Relaxed structures: I-42d CuInS2(110) on P63/m Si3N4(10-10)

2 cells of CuInS2(110) on 4 of Si3N4(10-10), with [1-10] along [1-210]; the film is strained by +4.6% and −2.3% in the plane and −1.7% along its normal. The learned potential PET-MAD placed the film on the substrate, for up to three pairs of terminations. DFT then relaxed up to 6 Å on each side of the interface, with the rest of the substrate held and the rest of the film rigid, and the same atoms of each slab alone.

The interface (24 Cu, 24 In, 96 N, 48 S and 72 Si atoms), relaxed in r2SCAN+rVV10:
264
Lattice="0 7.5971 0 -11.6109 0 0 0 0 56" pbc="T T F"
N -9.431 3.792 7.193
N -6.529 3.792 7.193
N -3.626 3.792 7.193
N -0.723 3.792 7.193
N -9.435 6.566 7.311
N -6.533 6.566 7.311
N -3.63 6.566 7.311
N -0.727 6.566 7.311
Si -10.887 7.366 7.372
Si -7.984 7.366 7.372
Si -5.082 7.366 7.372
Si -2.179 7.366 7.372
N -10.886 1.39 7.495
N -7.983 1.39 7.495
N -5.08 1.39 7.495
N -2.178 1.39 7.495
Si -9.434 2.332 7.899
Si -6.531 2.332 7.899
Si -3.629 2.332 7.899
Si -0.726 2.332 7.899
Si -9.433 5.009 8.267
Si -6.53 5.009 8.267
Si -3.628 5.009 8.267
Si -0.725 5.009 8.267
N -10.885 5.274 9.222
N -7.982 5.274 9.222
N -5.079 5.274 9.222
N -2.177 5.274 9.222
N -9.434 2.349 9.656
N -6.531 2.349 9.656
N -3.628 2.349 9.656
N -0.725 2.349 9.656
Si -10.885 2.409 10.598
Si -7.982 2.409 10.598
Si -5.079 2.409 10.598
Si -2.177 2.409 10.598
Si -10.887 5.399 10.958
Si -7.984 5.399 10.958
Si -5.081 5.399 10.958
Si -2.179 5.399 10.958
N -9.436 6.233 11.401
N -6.533 6.233 11.401
N -3.63 6.233 11.401
N -0.728 6.233 11.401
N -10.886 1.015 11.617
N -7.983 1.015 11.617
N -5.08 1.015 11.617
N -2.177 1.015 11.617
N -10.886 3.803 11.623
N -7.983 3.803 11.623
N -5.08 3.803 11.623
N -2.177 3.803 11.623
Si -9.434 0.215 12.109
Si -6.531 0.215 12.109
Si -3.628 0.215 12.109
Si -0.726 0.215 12.109
Si -10.885 3.583 13.345
Si -7.982 3.583 13.345
Si -5.08 3.583 13.345
Si -2.177 3.583 13.345
N -9.434 0 13.824
N -6.531 0 13.824
N -3.628 0 13.824
N -0.726 0 13.824
N -9.434 2.776 13.845
N -6.531 2.776 13.845
N -3.628 2.776 13.845
N -0.726 2.776 13.845
N -10.885 5.169 14.045
N -7.982 5.169 14.045
N -5.08 5.169 14.045
N -2.177 5.169 14.045
Si -9.434 6.005 14.495
Si -6.531 6.005 14.495
Si -3.628 6.005 14.495
Si -0.726 6.005 14.495
Si -9.434 1.377 14.867
Si -6.531 1.377 14.867
Si -3.628 1.377 14.867
Si -0.726 1.377 14.867
N -10.885 1.406 15.816
N -7.982 1.406 15.816
N -5.08 1.406 15.816
N -2.177 1.406 15.816
N -9.434 6.191 16.218
N -6.531 6.191 16.218
N -3.628 6.191 16.218
N -0.726 6.191 16.218
Si -10.885 6.22 17.166
Si -7.982 6.22 17.166
Si -5.08 6.22 17.166
Si -2.177 6.22 17.166
Si -10.885 1.592 17.539
Si -7.982 1.592 17.539
Si -5.08 1.592 17.539
Si -2.177 1.592 17.539
N -9.434 2.428 17.988
N -6.531 2.428 17.988
N -3.628 2.428 17.988
N -0.726 2.428 17.988
N -10.885 0 18.21
N -7.982 0 18.21
N -5.08 0 18.21
N -2.177 0 18.21
N -10.885 4.821 18.189
N -7.982 4.821 18.189
N -5.08 4.821 18.189
N -2.177 4.821 18.189
Si -9.434 4.014 18.689
Si -6.531 4.014 18.689
Si -3.628 4.014 18.689
Si -0.726 4.014 18.689
Si -10.885 7.382 19.924
Si -7.982 7.382 19.924
Si -5.08 7.382 19.924
Si -2.177 7.382 19.924
N -9.436 3.807 20.412
N -6.53 3.805 20.407
N -3.621 3.811 20.406
N -0.724 3.816 20.402
N -9.437 6.58 20.441
N -6.531 6.579 20.427
N -3.624 6.582 20.44
N -0.725 6.58 20.449
N -10.878 1.381 20.59
N -7.981 1.379 20.587
N -5.079 1.379 20.586
N -2.177 1.382 20.592
Si -3.633 2.208 21.044
Si -0.72 2.211 21.033
Si -9.424 2.204 21.055
Si -6.531 2.202 21.058
Si -9.431 5.18 21.472
Si -6.533 5.184 21.46
Si -3.62 5.18 21.468
Si -0.725 5.176 21.481
N -10.881 5.201 22.445
N -7.982 5.227 22.417
N -5.075 5.231 22.403
N -2.176 5.201 22.449
N -0.712 2.387 22.738
N -9.411 2.324 22.787
N -6.534 2.316 22.769
N -3.647 2.351 22.769
Si -10.881 2.426 23.698
Si -5.1 2.428 23.734
Si -2.17 2.435 23.68
Si -7.955 2.44 23.764
Si -5.1 5.234 24.15
Si -10.894 5.217 24.204
Si -7.946 5.207 24.181
Si -2.153 5.193 24.22
N -2.165 0.856 24.459
Si -9.423 0.13 24.649
Si -3.64 0.128 24.612
N -10.902 0.876 24.558
N -9.424 6.079 24.644
N -6.522 6.118 24.623
N -3.627 6.076 24.645
N -7.964 0.911 24.697
N -5.1 0.906 24.664
N -0.718 6.085 24.71
N -2.119 3.636 24.838
N -10.883 3.659 24.838
N -7.921 3.692 24.83
N -5.076 3.706 24.787
Si -0.751 0.135 25.167
Si -6.535 0.093 25.285
Cu -6.329 3.692 26.235
In -0.627 3.26 26.463
S -0.913 0.807 27.183
S -6.478 0.026 27.401
S -1.284 5.179 27.749
In -5.35 5.317 28.02
S -7.206 3.662 28.21
Cu -11.383 6.742 28.201
Cu -9.045 4.553 29.037
In -8.145 1.262 29.292
S -10.167 2.687 29.268
S -3.862 2.556 29.392
S -9.561 6.629 29.374
S -3.919 6.408 29.737
In -2.361 4.442 29.832
Cu -2.737 0.698 29.903
S -0.981 0.848 31.284
Cu -11.031 2.612 31.339
S -6.838 0.747 31.419
In -5.336 2.723 31.422
S -6.789 4.719 31.366
In -11.037 6.487 31.387
Cu -5.402 6.531 31.49
S -0.813 4.432 31.697
S -9.679 2.568 33.222
S -3.874 6.366 33.222
Cu -8.223 0.782 33.34
In -2.41 0.777 33.337
In -8.216 4.576 33.337
Cu -2.417 4.581 33.34
S -3.869 2.793 33.453
S -9.675 6.591 33.453
S -6.772 0.894 35.133
S -0.966 4.693 35.133
In -11.119 2.678 35.249
Cu -5.32 2.682 35.247
Cu -11.125 6.48 35.247
In -5.313 6.477 35.249
S -0.97 0.669 35.364
S -6.776 4.467 35.364
S -3.874 2.568 37.042
S -9.679 6.366 37.042
In -8.216 0.777 37.157
Cu -2.417 0.782 37.16
Cu -8.223 4.581 37.16
In -2.41 4.576 37.157
S -9.675 2.793 37.273
S -3.869 6.591 37.273
S -0.966 0.894 38.953
S -6.772 4.693 38.953
Cu -11.125 2.682 39.067
In -5.313 2.678 39.07
In -11.119 6.477 39.07
Cu -5.32 6.48 39.067
S -6.776 0.669 39.184
S -0.97 4.467 39.184
S -9.679 2.568 40.862
S -3.874 6.366 40.862
Cu -8.223 0.782 40.98
In -2.41 0.777 40.977
In -8.216 4.576 40.977
Cu -2.417 4.581 40.98
S -3.869 2.793 41.093
S -9.675 6.591 41.093
S -6.772 0.894 42.773
S -0.966 4.693 42.773
In -11.119 2.678 42.89
Cu -5.32 2.682 42.887
Cu -11.125 6.48 42.887
In -5.313 6.477 42.89
S -0.97 0.669 43.004
S -6.776 4.467 43.004
S -3.876 2.576 44.671
S -9.682 6.375 44.671
In -8.195 0.762 44.806
Cu -2.417 0.795 44.833
Cu -8.223 4.594 44.833
In -2.39 4.56 44.806
S -9.66 2.781 44.91
S -3.855 6.579 44.91
S -0.898 0.984 46.571
S -6.704 4.783 46.571
In -5.33 2.747 46.709
In -11.135 6.546 46.709
S -6.689 0.662 46.796
S -0.884 4.46 46.796
Cu -10.911 2.709 46.871
Cu -5.106 6.508 46.871
In -2.834 0.655 48.037
Cu -8.548 0.827 48.009
In -8.639 4.453 48.037
Cu -2.742 4.625 48.009
S -3.848 2.776 48.675
S -9.653 6.574 48.675
S -9.733 2.507 48.803
S -3.928 6.306 48.803

The strained slab of I-42d CuInS2(110) alone (24 Cu, 24 In and 48 S atoms), relaxed in r2SCAN+rVV10:
96
Lattice="0 7.5971 0 -11.6109 0 0 0 0 34.56" pbc="T T F"
S -1.051 0.504 6.601
S -6.857 4.303 6.6
S -6.774 0.797 6.705
S -0.969 4.596 6.705
In -11.568 2.467 7.33
In -5.763 6.265 7.33
Cu -5.659 2.628 7.372
Cu -11.464 6.427 7.372
Cu -2.25 0.735 8.516
Cu -8.055 4.534 8.516
S -3.813 2.476 8.595
S -9.618 6.274 8.595
In -8.256 0.761 8.679
In -2.451 4.56 8.679
S -9.635 2.803 8.806
S -3.83 6.601 8.806
S -0.971 0.808 10.476
S -6.776 4.606 10.476
Cu -11.135 2.615 10.559
In -5.319 2.583 10.588
In -11.125 6.381 10.588
Cu -5.33 6.414 10.559
S -6.803 0.591 10.715
S -0.997 4.39 10.715
S -9.699 2.486 12.388
S -3.893 6.284 12.388
Cu -8.242 0.701 12.506
In -2.43 0.695 12.503
In -8.236 4.494 12.503
Cu -2.437 4.499 12.506
S -3.889 2.711 12.62
S -9.694 6.509 12.62
S -6.791 0.812 14.3
S -0.986 4.611 14.3
In -11.138 2.596 14.416
Cu -5.339 2.6 14.413
Cu -11.145 6.398 14.413
In -5.333 6.395 14.416
S -0.99 0.587 14.53
S -6.795 4.385 14.53
S -3.893 2.486 16.208
S -9.699 6.284 16.208
In -8.236 0.695 16.323
Cu -2.437 0.701 16.326
Cu -8.242 4.499 16.326
In -2.43 4.494 16.323
S -9.694 2.711 16.44
S -3.889 6.509 16.44
S -0.986 0.812 18.12
S -6.791 4.611 18.12
Cu -11.145 2.6 18.233
In -5.333 2.596 18.236
In -11.138 6.395 18.236
Cu -5.339 6.398 18.233
S -6.795 0.587 18.35
S -0.99 4.385 18.35
S -9.699 2.486 20.028
S -3.893 6.284 20.028
Cu -8.242 0.701 20.146
In -2.43 0.695 20.143
In -8.236 4.494 20.143
Cu -2.437 4.499 20.146
S -3.889 2.711 20.26
S -9.694 6.509 20.26
S -6.791 0.812 21.94
S -0.986 4.611 21.94
In -11.138 2.596 22.056
Cu -5.339 2.6 22.053
Cu -11.145 6.398 22.053
In -5.333 6.395 22.056
S -0.99 0.587 22.171
S -6.795 4.385 22.171
S -3.896 2.494 23.837
S -9.701 6.293 23.837
In -8.215 0.68 23.972
Cu -2.437 0.714 23.999
Cu -8.242 4.512 23.999
In -2.409 4.479 23.972
S -9.679 2.699 24.076
S -3.874 6.497 24.076
S -0.918 0.902 25.737
S -6.723 4.701 25.737
In -5.349 2.665 25.875
In -11.155 6.464 25.875
S -6.708 0.58 25.962
Cu -10.931 2.627 26.037
S -0.903 4.379 25.962
Cu -5.125 6.426 26.037
In -2.853 0.573 27.204
Cu -8.567 0.745 27.175
In -8.659 4.371 27.204
Cu -2.762 4.543 27.175
S -3.867 2.694 27.841
S -9.673 6.492 27.841
S -9.752 2.425 27.969
S -3.947 6.224 27.969
